Relaxed crystal structures

InAlF4 (P4/mbm), relaxed in r2SCAN+rVV10:
{"group": "P4/mbm", "cell": {"a": 5.044, "c": 6.325}, "sites": [["Al", "2a", 0, 0, 0], ["In", "2c", 0, 0.5, 0.5], ["F", "4e", 0, 0, 0.2804], ["F", "4g", 0.3013, 0.8013, 0]]}

InOF (Pmmn), relaxed in r2SCAN+rVV10:
{"group": "Pmmn", "origin": 2, "cell": {"a": 4.038, "b": 3.394, "c": 5.577}, "sites": [["In", "2b", 0.25, 0.75, 0.1849], ["O", "2a", 0.25, 0.25, 0.9249], ["F", "2a", 0.25, 0.25, 0.4201]]}

InOF (P21/m), relaxed in r2SCAN+rVV10:
{"group": "P2_1/m", "cell": {"a": 4.04, "b": 3.518, "c": 5.521, "beta": 107.18}, "sites": [["In", "2e", 0.6783, 0.25, 0.8088], ["O", "2e", 0.2299, 0.25, 0.939], ["F", "2e", 0.2698, 0.25, 0.4354]]}

InBrF2 (Cmcm), relaxed in r2SCAN+rVV10:
{"group": "Cmcm", "cell": {"a": 4.076, "b": 20.792, "c": 4.134}, "sites": [["In", "4c", 0, 0.0712, 0.25], ["Br", "4c", 0, 0.1879, 0.25], ["F", "4c", 0, 0.9626, 0.25], ["F", "4c", 0, 0.5501, 0.25]]}

In11C20F17 (P1), relaxed in r2SCAN+rVV10:
{"group": "P1", "cell": {"a": 12.226, "b": 4.245, "c": 27.125, "alpha": 88.63, "beta": 92.91, "gamma": 90}, "sites": [["In", "1a", 0.1065, 0.972, 0.1698], ["In", "1a", 0.606, 0.972, 0.1697], ["In", "1a", 0.3827, 0.9761, 0.1421], ["In", "1a", 0.8826, 0.9761, 0.1431], ["In", "1a", 0.2716, 0.9534, 0.292], ["In", "1a", 0.7709, 0.9534, 0.2922], ["In", "1a", 0.4898, 0.4566, 0.2705], ["In", "1a", 0.9901, 0.4566, 0.2706], ["In", "1a", 0.38, 0.4333, 0.4227], ["In", "1a", 0.8798, 0.4339, 0.4224], ["In", "1a", 0.1599, 0.4385, 0.3901], ["In", "1a", 0.6596, 0.4385, 0.3902], ["In", "1a", 0.0535, 0.4168, 0.5407], ["In", "1a", 0.5539, 0.4146, 0.5412], ["In", "1a", 0.2711, 0.9184, 0.5238], ["In", "1a", 0.7702, 0.9182, 0.5234], ["In", "1a", 0.164, 0.8984, 0.6753], ["In", "1a", 0.6649, 0.8928, 0.6762], ["In", "1a", 0.4471, 0.8975, 0.6411], ["In", "1a", 0.9467, 0.9034, 0.6401], ["In", "1a", 0.3035, 0.4665, 0.766], ["In", "1a", 0.8101, 0.2952, 0.7656], ["F", "1a", 0.277, 0.9668, 0.2035], ["F", "1a", 0.7764, 0.9668, 0.2039], ["F", "1a", 0.2188, 0.9806, 0.1132], ["F", "1a", 0.7192, 0.9806, 0.1135], ["F", "1a", 0.1287, 0.4699, 0.1833], ["F", "1a", 0.6283, 0.4699, 0.1834], ["F", "1a", 0.3614, 0.4781, 0.1291], ["F", "1a", 0.8614, 0.4782, 0.1295], ["F", "1a", 0.0955, 0.9596, 0.2511], ["F", "1a", 0.5948, 0.9596, 0.2511], ["F", "1a", 0.165, 0.4509, 0.3082], ["F", "1a", 0.6645, 0.4509, 0.3082], ["F", "1a", 0.0519, 0.4294, 0.4512], ["F", "1a", 0.552, 0.429, 0.4514], ["F", "1a", 0.488, 0.4428, 0.3613], ["F", "1a", 0.9883, 0.443, 0.3611], ["F", "1a", 0.4072, 0.9314, 0.4352], ["F", "1a", 0.907, 0.932, 0.4348], ["F", "1a", 0.133, 0.9405, 0.3766], ["F", "1a", 0.6327, 0.9406, 0.3765], ["F", "1a", 0.3765, 0.4203, 0.5043], ["F", "1a", 0.8759, 0.4221, 0.5039], ["F", "1a", 0.4497, 0.911, 0.5598], ["F", "1a", 0.9488, 0.9146, 0.5589], ["F", "1a", 0.3439, 0.8781, 0.7024], ["F", "1a", 0.8455, 0.9035, 0.702], ["F", "1a", 0.2739, 0.9044, 0.6132], ["F", "1a", 0.7731, 0.9056, 0.6132], ["F", "1a", 0.2051, 0.3911, 0.687], ["F", "1a", 0.7067, 0.3966, 0.6874], ["F", "1a", 0.4212, 0.3994, 0.6283], ["F", "1a", 0.9206, 0.4056, 0.6273], ["F", "1a", 0.1708, 0.8489, 0.7534], ["F", "1a", 0.6751, 0.9208, 0.7542], ["C", "1a", -0.0158, 0.8311, 0.0127], ["C", "1a", 0.1841, 0.8313, 0.0123], ["C", "1a", 0.3843, 0.8306, 0.0157], ["C", "1a", 0.5846, 0.8307, 0.0156], ["C", "1a", 0.7842, 0.8311, 0.0133], ["C", "1a", -0.0158, 0.1645, 0.0127], ["C", "1a", 0.1841, 0.1644, 0.0123], ["C", "1a", 0.3843, 0.1641, 0.0157], ["C", "1a", 0.5846, 0.164, 0.0156], ["C", "1a", 0.7842, 0.1643, 0.0133], ["C", "1a", 0.0843, 0.3312, 0.0124], ["C", "1a", 0.2841, 0.3312, 0.0139], ["C", "1a", 0.4847, 0.3306, 0.0163], ["C", "1a", 0.6844, 0.3312, 0.0144], ["C", "1a", 0.8841, 0.331, 0.0129], ["C", "1a", 0.0843, 0.6644, 0.0124], ["C", "1a", 0.2841, 0.664, 0.0139], ["C", "1a", 0.4847, 0.6638, 0.0163], ["C", "1a", 0.6844, 0.6638, 0.0144], ["C", "1a", 0.8841, 0.6644, 0.0129], ["C", "1a", -0.0296, 0.1695, 0.8887], ["C", "1a", 0.1704, 0.1695, 0.889], ["C", "1a", 0.3707, 0.1691, 0.8915], ["C", "1a", 0.5706, 0.1692, 0.8909], ["C", "1a", 0.7705, 0.1692, 0.89], ["C", "1a", -0.0296, 0.5027, 0.8886], ["C", "1a", 0.1704, 0.5027, 0.889], ["C", "1a", 0.3707, 0.5022, 0.8916], ["C", "1a", 0.5706, 0.5023, 0.8909], ["C", "1a", 0.7705, 0.5026, 0.89], ["C", "1a", 0.0704, 0.6697, 0.8884], ["C", "1a", 0.2706, 0.6693, 0.8904], ["C", "1a", 0.4707, 0.6691, 0.8915], ["C", "1a", 0.6705, 0.6693, 0.8904], ["C", "1a", 0.8705, 0.6694, 0.8893], ["C", "1a", 0.0704, 0.0027, 0.8884], ["C", "1a", 0.2706, 0.0025, 0.8903], ["C", "1a", 0.4707, 0.0023, 0.8914], ["C", "1a", 0.6705, 0.0024, 0.8904], ["C", "1a", 0.8705, 0.0025, 0.8893]]}

In5C10F8 (P-1), no spin, relaxed in r2SCAN+rVV10:
{"group": "P-1", "cell": {"a": 12.223, "b": 4.244, "c": 24.597, "alpha": 88.38, "beta": 90.33, "gamma": 90}, "sites": [["In", "2i", 0.3607, 0.5425, 0.2393], ["In", "2i", 0.8612, 0.5424, 0.2396], ["In", "2i", 0.1402, 0.5472, 0.209], ["In", "2i", 0.6401, 0.5474, 0.21], ["In", "2i", 0.014, 0.5205, 0.3741], ["In", "2i", 0.5134, 0.5205, 0.3743], ["In", "2i", 0.2348, 0.0245, 0.35], ["In", "2i", 0.7349, 0.0245, 0.3502], ["In", "2i", 0.3913, 0.0029, 0.4825], ["In", "2i", 0.8913, 0.0029, 0.4825], ["F", "2i", 0.0284, 0.5362, 0.2768], ["F", "2i", 0.5277, 0.5363, 0.2771], ["F", "2i", 0.4797, 0.5526, 0.1775], ["F", "2i", 0.9791, 0.5525, 0.1774], ["F", "2i", 0.3815, 0.0399, 0.2549], ["F", "2i", 0.8817, 0.0399, 0.255], ["F", "2i", 0.1195, 0.0494, 0.1955], ["F", "2i", 0.62, 0.0498, 0.1954], ["F", "2i", 0.3414, 0.5279, 0.3291], ["F", "2i", 0.8419, 0.5278, 0.3293], ["F", "2i", 0.4052, 0.0177, 0.3922], ["F", "2i", 0.9053, 0.0177, 0.3923], ["F", "2i", 0.2231, 0.0082, 0.4503], ["F", "2i", 0.7231, 0.0082, 0.4502], ["F", "2i", 0.3658, 0.5053, 0.4678], ["F", "2i", 0.8657, 0.5053, 0.4679], ["C", "2i", 0.1503, 0.4028, 0.0706], ["C", "2i", 0.3506, 0.403, 0.0702], ["C", "2i", 0.5504, 0.4035, 0.067], ["C", "2i", 0.7505, 0.4036, 0.0663], ["C", "2i", 0.9505, 0.4037, 0.0665], ["C", "2i", 0.1503, 0.7364, 0.0705], ["C", "2i", 0.3506, 0.7364, 0.0702], ["C", "2i", 0.5504, 0.7368, 0.067], ["C", "2i", 0.7505, 0.737, 0.0663], ["C", "2i", 0.9505, 0.7369, 0.0665], ["C", "2i", 0.0503, 0.9035, 0.0684], ["C", "2i", 0.2506, 0.9029, 0.0711], ["C", "2i", 0.4505, 0.9036, 0.0686], ["C", "2i", 0.6504, 0.9035, 0.0665], ["C", "2i", 0.8506, 0.9037, 0.0662], ["C", "2i", 0.0503, 0.2364, 0.0684], ["C", "2i", 0.2506, 0.2362, 0.0711], ["C", "2i", 0.4505, 0.2362, 0.0685], ["C", "2i", 0.6504, 0.237, 0.0665], ["C", "2i", 0.8506, 0.2369, 0.0662]]}

In3F5 (Pm), relaxed in r2SCAN+rVV10:
{"group": "Pm", "cell": {"a": 5.788, "b": 4.259, "c": 5.835, "beta": 109.27}, "sites": [["In", "1a", 0.8174, 0, 0.0902], ["In", "1a", 0.1639, 0, 0.8643], ["In", "1b", 0.5654, 0.5, 0.4814], ["F", "1a", 0.4929, 0, 0.2029], ["F", "1a", 0.4821, 0, 0.7613], ["F", "1b", 0.7595, 0.5, 0.1484], ["F", "1b", 0.2094, 0.5, 0.8335], ["F", "1a", 0.9672, 0, 0.482]]}

InF2 (P2/m), no spin, relaxed in r2SCAN+rVV10:
{"group": "P2/m", "cell": {"a": 6.694, "b": 4.182, "c": 10.128, "beta": 92.12}, "sites": [["In", "1a", 0, 0, 0], ["In", "1g", 0.5, 0, 0.5], ["In", "2n", 0.0044, 0.5, 0.3647], ["In", "2n", 0.4392, 0.5, 0.1669], ["F", "2m", 0.0025, 0, 0.314], ["F", "2m", 0.4307, 0, 0.1702], ["F", "2n", 0.1118, 0.5, 0.1677], ["F", "2n", 0.3009, 0.5, 0.7067], ["F", "2n", 0.3214, 0.5, 0.9661], ["F", "2n", 0.3425, 0.5, 0.3675]]}

In9C20F18 (P1), relaxed in r2SCAN+rVV10:
{"group": "P1", "cell": {"a": 12.296, "b": 4.234, "c": 24.438, "alpha": 88.71, "beta": 90.92, "gamma": 89.98}, "sites": [["In", "1a", 0.106, 0.987, 0.1453], ["In", "1a", 0.9081, 0.9825, 0.195], ["In", "1a", 0.3722, 0.979, 0.1967], ["In", "1a", 0.6389, 0.9979, 0.1617], ["In", "1a", 0.1874, 0.5163, 0.2871], ["In", "1a", 0.6627, 0.5284, 0.2923], ["In", "1a", 0.4146, 0.9614, 0.3694], ["In", "1a", 0.2228, 0.9481, 0.4243], ["In", "1a", 0.6868, 0.9563, 0.4229], ["In", "1a", 0.9521, 0.9537, 0.3674], ["In", "1a", 0.4469, 0.4831, 0.5098], ["In", "1a", 0.9702, 0.3589, 0.5046], ["In", "1a", 0.7302, 0.9279, 0.594], ["In", "1a", 0.5406, 0.9448, 0.6503], ["In", "1a", 0.0013, 0.9252, 0.6458], ["In", "1a", 0.2644, 0.9359, 0.5965], ["In", "1a", 0.862, 0.3288, 0.7403], ["In", "1a", 0.3878, 0.3529, 0.7411], ["F", "1a", 0.1335, 0.4882, 0.1349], ["F", "1a", 0.881, 0.4809, 0.2038], ["F", "1a", 0.3672, 0.4774, 0.2019], ["F", "1a", 0.6352, 0.4967, 0.1568], ["F", "1a", 0.2714, 0.9898, 0.1262], ["F", "1a", 0.7488, 0.9757, 0.2291], ["F", "1a", 0.2004, 0.967, 0.2215], ["F", "1a", 0.7878, 0.9985, 0.1261], ["F", "1a", 0.484, 0.9999, 0.129], ["F", "1a", 0.5347, 0.9696, 0.2291], ["F", "1a", 0.9554, 0.9656, 0.2806], ["F", "1a", 0.3605, 0.9502, 0.2849], ["F", "1a", 0.4458, 0.4604, 0.3569], ["F", "1a", 0.1918, 0.4461, 0.4348], ["F", "1a", 0.6847, 0.456, 0.4178], ["F", "1a", 0.9552, 0.4534, 0.3702], ["F", "1a", 0.5818, 0.9604, 0.3485], ["F", "1a", 0.0551, 0.9522, 0.4435], ["F", "1a", 0.521, 0.9502, 0.4454], ["F", "1a", 0.1197, 0.9459, 0.3473], ["F", "1a", 0.7836, 0.9262, 0.3485], ["F", "1a", 0.8553, 0.9863, 0.4415], ["F", "1a", 0.2597, 0.9152, 0.5106], ["F", "1a", 0.6915, 0.9332, 0.5089], ["F", "1a", 0.7581, 0.4302, 0.5841], ["F", "1a", 0.4964, 0.449, 0.6602], ["F", "1a", -0.0313, 0.4293, 0.652], ["F", "1a", 0.2926, 0.436, 0.5877], ["F", "1a", 0.8998, 0.9278, 0.573], ["F", "1a", 0.362, 0.9656, 0.6682], ["F", "1a", 0.8305, 0.9324, 0.6707], ["F", "1a", 0.4353, 0.9333, 0.5729], ["F", "1a", 0.1015, 1.0987, 0.58], ["F", "1a", 0.161, 0.7567, 0.6582], ["F", "1a", 1.0036, 0.9817, 0.73], ["F", "1a", 0.5279, 0.9747, 0.7353], ["C", "1a", 0.1131, 0.8452, 0.0152], ["C", "1a", 0.313, 0.8458, 0.0122], ["C", "1a", 0.5127, 0.8461, 0.0113], ["C", "1a", 0.7127, 0.8458, 0.0124], ["C", "1a", 0.9127, 0.8454, 0.0146], ["C", "1a", 0.1131, 0.1795, 0.0151], ["C", "1a", 0.313, 0.1794, 0.0122], ["C", "1a", 0.5127, 0.1795, 0.0113], ["C", "1a", 0.7128, 0.1795, 0.0124], ["C", "1a", 0.9127, 0.1792, 0.0146], ["C", "1a", 0.0127, 0.3454, 0.0153], ["C", "1a", 0.2133, 0.3459, 0.0136], ["C", "1a", 0.4128, 0.346, 0.0116], ["C", "1a", 0.6127, 0.3457, 0.0118], ["C", "1a", 0.8128, 0.3459, 0.0135], ["C", "1a", 0.0127, 0.679, 0.0153], ["C", "1a", 0.2133, 0.679, 0.0136], ["C", "1a", 0.4128, 0.6795, 0.0116], ["C", "1a", 0.6127, 0.6798, 0.0118], ["C", "1a", 0.8128, 0.679, 0.0135], ["C", "1a", 0.0084, 0.7028, 0.8766], ["C", "1a", 0.2083, 0.7029, 0.8764], ["C", "1a", 0.4082, 0.7029, 0.8756], ["C", "1a", 0.6083, 0.7032, 0.8745], ["C", "1a", 0.8083, 0.7028, 0.8759], ["C", "1a", 0.0084, 0.0364, 0.8766], ["C", "1a", 0.2083, 0.0364, 0.8764], ["C", "1a", 0.4083, 0.0365, 0.8756], ["C", "1a", 0.6083, 0.0366, 0.8745], ["C", "1a", 0.8083, 0.0364, 0.8759], ["C", "1a", 0.1084, 0.5364, 0.8764], ["C", "1a", 0.3083, 0.5365, 0.8765], ["C", "1a", 0.5083, 0.5367, 0.8748], ["C", "1a", 0.7082, 0.5366, 0.875], ["C", "1a", 0.9084, 0.5365, 0.8766], ["C", "1a", 0.1084, 0.2028, 0.8765], ["C", "1a", 0.3083, 0.2029, 0.8764], ["C", "1a", 0.5083, 0.203, 0.8748], ["C", "1a", 0.7082, 0.203, 0.875], ["C", "1a", 0.9084, 0.2027, 0.8767]]}

In4C10F7 (P1), no spin, relaxed in r2SCAN+rVV10:
{"group": "P1", "cell": {"a": 12.326, "b": 4.239, "c": 21.599, "alpha": 88.16, "beta": 84.17, "gamma": 90}, "sites": [["In", "1a", 0.1014, 0.975, 0.1509], ["In", "1a", 0.8874, 0.9679, 0.1955], ["In", "1a", 0.3538, 0.9671, 0.2018], ["In", "1a", 0.6267, 0.9744, 0.1583], ["In", "1a", 0.6946, 0.9427, 0.3506], ["In", "1a", -0.0187, 0.447, 0.3237], ["In", "1a", 0.1719, 0.9416, 0.3573], ["In", "1a", 0.4576, 0.4455, 0.3333], ["In", "1a", 0.2626, 0.4213, 0.4808], ["In", "1a", 0.0541, 0.413, 0.5325], ["In", "1a", 0.5222, 0.4132, 0.5312], ["In", "1a", 0.7973, 0.4218, 0.4776], ["In", "1a", 0.8332, 0.3898, 0.6749], ["In", "1a", 0.1013, 0.8906, 0.6705], ["In", "1a", 0.3263, 0.3885, 0.6834], ["In", "1a", 0.5966, 0.891, 0.6672], ["F", "1a", 0.1261, 0.4776, 0.1349], ["F", "1a", 0.8609, 0.4655, 0.2106], ["F", "1a", 0.3577, 0.4658, 0.2095], ["F", "1a", 0.6273, 0.4756, 0.1507], ["F", "1a", 0.2675, 0.9795, 0.123], ["F", "1a", 0.7206, 0.9618, 0.2345], ["F", "1a", 0.1826, 0.9617, 0.235], ["F", "1a", 0.7856, 0.9806, 0.1189], ["F", "1a", 0.4783, 0.9803, 0.1229], ["F", "1a", 0.5109, 0.9614, 0.2357], ["F", "1a", 0.8876, 0.9512, 0.2977], ["F", "1a", 0.8105, 0.4384, 0.3762], ["F", "1a", 0.3389, 0.9504, 0.3035], ["F", "1a", 0.2702, 0.4381, 0.3781], ["F", "1a", 0.2905, 0.9245, 0.461], ["F", "1a", 0.0336, 0.9095, 0.554], ["F", "1a", 0.525, 0.912, 0.5381], ["F", "1a", 0.7969, 0.9231, 0.4701], ["F", "1a", 0.4324, 0.4259, 0.4515], ["F", "1a", 0.8843, 0.409, 0.5581], ["F", "1a", 0.3514, 0.4079, 0.5633], ["F", "1a", -0.0325, 0.4266, 0.4469], ["F", "1a", 0.6364, 0.4266, 0.4497], ["F", "1a", 0.6833, 0.4085, 0.5578], ["F", "1a", 0.0362, 0.3965, 0.634], ["F", "1a", -0.0764, 0.8866, 0.6943], ["F", "1a", 0.5107, 0.3969, 0.631], ["F", "1a", 0.4192, 0.8862, 0.6965], ["C", "1a", 0.1435, 0.8342, -0.0049], ["C", "1a", 0.344, 0.8349, -0.0079], ["C", "1a", 0.5441, 0.8353, -0.0097], ["C", "1a", 0.744, 0.8351, -0.009], ["C", "1a", 0.9434, 0.8345, -0.006], ["C", "1a", 0.1435, 0.1684, -0.0049], ["C", "1a", 0.344, 0.1686, -0.0079], ["C", "1a", 0.5441, 0.1689, -0.0097], ["C", "1a", 0.744, 0.1688, -0.009], ["C", "1a", 0.9434, 0.1684, -0.006], ["C", "1a", 0.0432, 0.3344, -0.005], ["C", "1a", 0.2439, 0.3349, -0.0063], ["C", "1a", 0.444, 0.3352, -0.0089], ["C", "1a", 0.6441, 0.3349, -0.0094], ["C", "1a", 0.8437, 0.3351, -0.0076], ["C", "1a", 0.0432, 0.6682, -0.005], ["C", "1a", 0.2439, 0.6681, -0.0063], ["C", "1a", 0.444, 0.6687, -0.0089], ["C", "1a", 0.6441, 0.6691, -0.0094], ["C", "1a", 0.8437, 0.6683, -0.0076], ["C", "1a", 0.1718, 0.1944, 0.8371], ["C", "1a", 0.3719, 0.1945, 0.8363], ["C", "1a", 0.5721, 0.1946, 0.835], ["C", "1a", 0.772, 0.1944, 0.8361], ["C", "1a", 0.9717, 0.1944, 0.8369], ["C", "1a", 0.1718, 0.5281, 0.8371], ["C", "1a", 0.3719, 0.5283, 0.8363], ["C", "1a", 0.5721, 0.5286, 0.8349], ["C", "1a", 0.772, 0.5284, 0.8361], ["C", "1a", 0.9717, 0.5281, 0.8368], ["C", "1a", 0.0717, 0.0282, 0.837], ["C", "1a", 0.2718, 0.028, 0.8369], ["C", "1a", 0.4721, 0.0283, 0.8355], ["C", "1a", 0.6722, 0.0283, 0.8352], ["C", "1a", 0.8718, 0.028, 0.8368], ["C", "1a", 0.0717, 0.6943, 0.837], ["C", "1a", 0.2718, 0.6946, 0.8369], ["C", "1a", 0.472, 0.6948, 0.8355], ["C", "1a", 0.6722, 0.6948, 0.8353], ["C", "1a", 0.8718, 0.6946, 0.8368]]}

In9C20F15 (P1), no spin, relaxed in r2SCAN+rVV10:
{"group": "P1", "cell": {"a": 12.326, "b": 4.243, "c": 23.756, "alpha": 88.57, "beta": 89.23, "gamma": 89.96}, "sites": [["In", "1a", 0.111, 0.971, 0.2301], ["In", "1a", 0.9127, 0.9865, 0.2796], ["In", "1a", 0.3822, 0.9763, 0.2769], ["In", "1a", 0.6457, 0.9868, 0.2264], ["In", "1a", 0.7283, 0.9658, 0.4075], ["In", "1a", 0.0146, 0.4678, 0.3926], ["In", "1a", 0.2174, 0.9652, 0.411], ["In", "1a", 0.5, 0.4685, 0.3956], ["In", "1a", 0.3167, 0.4511, 0.5265], ["In", "1a", 0.1172, 0.4425, 0.5752], ["In", "1a", 0.5828, 0.4419, 0.5748], ["In", "1a", 0.8491, 0.4473, 0.5267], ["In", "1a", 0.9165, 0.4243, 0.7034], ["In", "1a", 0.184, 0.925, 0.6994], ["In", "1a", 0.4072, 0.4231, 0.7099], ["In", "1a", 0.6759, 0.9248, 0.6972], ["In", "1a", 0.2503, 0.5671, 0.1302], ["In", "1a", 0.7933, 0.584, 0.1292], ["F", "1a", 0.1509, 0.4669, 0.2175], ["F", "1a", 0.8871, 0.4842, 0.2944], ["F", "1a", 0.3767, 0.4734, 0.2853], ["F", "1a", 0.6705, 0.4843, 0.22], ["F", "1a", 0.2819, 0.951, 0.2054], ["F", "1a", 0.7449, 0.9993, 0.3007], ["F", "1a", 0.2162, 0.9724, 0.3063], ["F", "1a", 0.8201, 0.9736, 0.202], ["F", "1a", 0.484, 0.0815, 0.206], ["F", "1a", 0.5463, 0.8875, 0.2987], ["F", "1a", 0.9131, 0.9704, 0.3714], ["F", "1a", 0.847, 0.4593, 0.4357], ["F", "1a", 0.3873, 0.9699, 0.3682], ["F", "1a", 0.3161, 0.4633, 0.4337], ["F", "1a", 0.3442, 0.9532, 0.5121], ["F", "1a", 0.1017, 0.9397, 0.596], ["F", "1a", 0.5876, 0.9409, 0.5826], ["F", "1a", 0.8495, 0.9481, 0.5213], ["F", "1a", 0.483, 0.4566, 0.5022], ["F", "1a", 0.9509, 0.4386, 0.5988], ["F", "1a", 0.4163, 0.4377, 0.6028], ["F", "1a", 0.0156, 0.4518, 0.4984], ["F", "1a", 0.6845, 0.4478, 0.5018], ["F", "1a", 0.7482, 0.4397, 0.5997], ["F", "1a", 0.1141, 0.4296, 0.6671], ["F", "1a", 0.0102, 0.9221, 0.7204], ["F", "1a", 0.5851, 0.4294, 0.6652], ["F", "1a", 0.5021, 0.9214, 0.7227], ["F", "1a", 0.1138, 0.9416, 0.1413], ["F", "1a", 0.6584, 0.945, 0.1387], ["C", "1a", 0.1383, 0.3831, -0.0097], ["C", "1a", 0.3384, 0.3832, -0.0105], ["C", "1a", 0.5383, 0.3831, -0.0091], ["C", "1a", 0.7382, 0.383, -0.0094], ["C", "1a", 0.9384, 0.3831, -0.0093], ["C", "1a", 0.1383, 0.7168, -0.0097], ["C", "1a", 0.3385, 0.7169, -0.0104], ["C", "1a", 0.5383, 0.7167, -0.0092], ["C", "1a", 0.7382, 0.7169, -0.0094], ["C", "1a", 0.9384, 0.7168, -0.0093], ["C", "1a", 0.0383, 0.2166, -0.0093], ["C", "1a", 0.2384, 0.2169, -0.0103], ["C", "1a", 0.4384, 0.2167, -0.0097], ["C", "1a", 0.6382, 0.2166, -0.0091], ["C", "1a", 0.8384, 0.2168, -0.0094], ["C", "1a", 0.0383, 0.8832, -0.0093], ["C", "1a", 0.2384, 0.8833, -0.0103], ["C", "1a", 0.4384, 0.8832, -0.0097], ["C", "1a", 0.6382, 0.8832, -0.0091], ["C", "1a", 0.8383, 0.8832, -0.0094], ["C", "1a", 0.0417, 0.2375, 0.8484], ["C", "1a", 0.2419, 0.2374, 0.8483], ["C", "1a", 0.4419, 0.2372, 0.8496], ["C", "1a", 0.6418, 0.2372, 0.8495], ["C", "1a", 0.8419, 0.2372, 0.8494], ["C", "1a", 0.0417, 0.5711, 0.8484], ["C", "1a", 0.2419, 0.5711, 0.8483], ["C", "1a", 0.4419, 0.571, 0.8496], ["C", "1a", 0.6418, 0.5711, 0.8495], ["C", "1a", 0.8419, 0.5711, 0.8494], ["C", "1a", 0.1418, 0.0712, 0.8481], ["C", "1a", 0.3419, 0.0709, 0.8489], ["C", "1a", 0.5418, 0.0708, 0.8499], ["C", "1a", 0.7418, 0.071, 0.8494], ["C", "1a", 0.9418, 0.0709, 0.8491], ["C", "1a", 0.1418, 0.7375, 0.8481], ["C", "1a", 0.3419, 0.7375, 0.8489], ["C", "1a", 0.5418, 0.7374, 0.8499], ["C", "1a", 0.7418, 0.7373, 0.8494], ["C", "1a", 0.9418, 0.7375, 0.8491]]}
